Relaxed structures: Zn0.3125Cd0.6875Se/Zn0.5Mg0.5Se0.9375Te0.0625 on InP(001)

Each layer is strained to the substrate's lattice, and an alloy is one quasirandom cell.

Bulk Zn0.5Mg0.5Se0.9375Te0.0625, strained in its (001) plane (8 Mg, 15 Se, 1 Te and 8 Zn atoms), relaxed in r2SCAN+rVV10:
32
Lattice="8.3226 0 0 0 8.3226 0 0 0 11.4729" pbc="T T T"
Zn 4.191 0.046 0.765
Zn 8.294 0.099 0.828
Zn 8.291 4.064 0.839
Mg 4.184 4.153 0.767
Se 2.095 0.082 2.109
Se 6.231 0.015 2.19
Se 2.027 4.081 2.182
Se 6.292 4.155 2.261
Mg 2.072 6.264 3.544
Zn 2.056 2.054 3.558
Zn 6.267 2.06 3.575
Zn 6.272 6.27 3.578
Se 4.157 2.078 4.856
Se 0.002 2.027 4.954
Se 4.227 6.243 4.954
Se 8.27 6.315 5.017
Zn 8.292 0.033 6.403
Mg 4.178 0.052 6.378
Mg 4.173 4.108 6.376
Mg 8.298 4.155 6.43
Se 2.027 0.015 7.78
Se 6.29 0.092 7.858
Se 2.097 4.11 7.861
Se 6.216 4.06 7.925
Mg 2.186 6.246 9.242
Mg 6.143 6.252 9.25
Mg 2.063 2.027 9.368
Zn 6.266 2.05 9.376
Se 4.231 2.026 10.774
Se 8.255 2.081 10.842
Te 0.002 6.238 10.878
Se 4.163 6.32 10.851

A superlattice of the two layers (15 Cd, 10 Mg, 47 Se, 1 Te and 23 Zn atoms), relaxed in r2SCAN:
96
Lattice="8.3226 0 0 0 8.3226 0 0 0 35.4518" pbc="T T T"
Cd 4.211 4.154 0.645
Zn 4.201 0.026 0.658
Zn 8.283 0.025 0.666
Zn 8.277 4.133 0.661
Se 2.086 0 1.952
Se 1.973 4.172 2.04
Se 6.238 0.102 2.101
Se 6.35 4.061 2.196
Cd 2.075 2.06 3.611
Zn 6.265 2.056 3.632
Cd 2.063 6.276 3.619
Cd 6.257 6.27 3.67
Se 4.266 2.08 5.099
Se 8.23 2.065 5.125
Se 0.027 6.24 5.283
Se 4.133 6.24 5.253
Cd 0.02 0.046 6.822
Cd 4.135 0.052 6.812
Cd 0.023 4.099 6.828
Cd 4.139 4.108 6.818
Se 6.243 0.006 8.391
Se 6.24 4.158 8.413
Se 2.07 0.116 8.49
Se 2.082 4.033 8.514
Zn 2.058 2.058 10.011
Cd 6.27 2.07 10.018
Cd 2.057 6.248 10
Cd 6.274 6.256 10.004
Se 4.056 1.977 11.458
Se 0.109 2.091 11.551
Se 4.175 6.347 11.587
Se 8.317 6.232 11.679
Zn 0.015 0.038 12.961
Zn 4.17 0.042 12.979
Zn 0.011 4.125 13
Cd 4.17 4.118 13
Se 2.084 0.012 14.314
Se 6.262 0.131 14.353
Se 6.36 4.045 14.487
Se 1.976 4.161 14.452
Zn 6.28 2.046 15.936
Cd 6.279 6.293 15.909
Cd 2.057 2.038 16.006
Cd 2.048 6.297 15.987
Se 4.298 2.02 17.422
Se 8.197 2.065 17.508
Se 4.185 6.3 17.536
Se 8.301 6.253 17.616
Zn 4.201 0.032 18.893
Zn 8.286 0.029 18.918
Mg 4.199 4.127 18.9
Zn 8.285 4.131 18.913
Se 2.084 0.069 20.216
Se 6.241 0 20.323
Se 2.016 4.098 20.279
Se 6.308 4.165 20.384
Zn 2.045 2.057 21.667
Zn 6.274 2.059 21.705
Mg 2.053 6.267 21.685
Zn 6.267 6.268 21.728
Se 4.152 2.084 22.991
Se 0.006 2.02 23.102
Se 4.212 6.242 23.1
Se 8.266 6.306 23.181
Mg 4.184 0.05 24.531
Mg 4.183 4.115 24.541
Zn 8.297 0.03 24.58
Mg 8.298 4.138 24.595
Se 2.038 0.032 25.96
Se 6.286 0.094 26.034
Se 2.102 4.132 26.029
Se 6.219 4.073 26.103
Mg 2.177 6.265 27.438
Mg 2.06 2.057 27.549
Mg 6.148 6.265 27.452
Zn 6.261 2.058 27.568
Se 4.22 2.019 28.974
Se 8.259 2.093 29.04
Te 0.004 6.227 29.092
Se 4.159 6.305 29.052
Zn 4.184 0.033 30.454
Zn 8.298 0.104 30.5
Mg 4.18 4.134 30.461
Zn 8.294 4.056 30.56
Se 2.08 0.082 31.821
Se 6.242 0.02 31.878
Se 2.04 4.083 31.915
Se 6.275 4.145 31.973
Zn 2.058 2.049 33.303
Zn 6.261 2.05 33.304
Mg 2.033 6.275 33.29
Zn 6.272 6.276 33.282
Se 4.165 1.978 34.612
Se 4.227 6.361 34.647
Se 8.313 2.067 34.704
Se 8.236 6.252 34.774
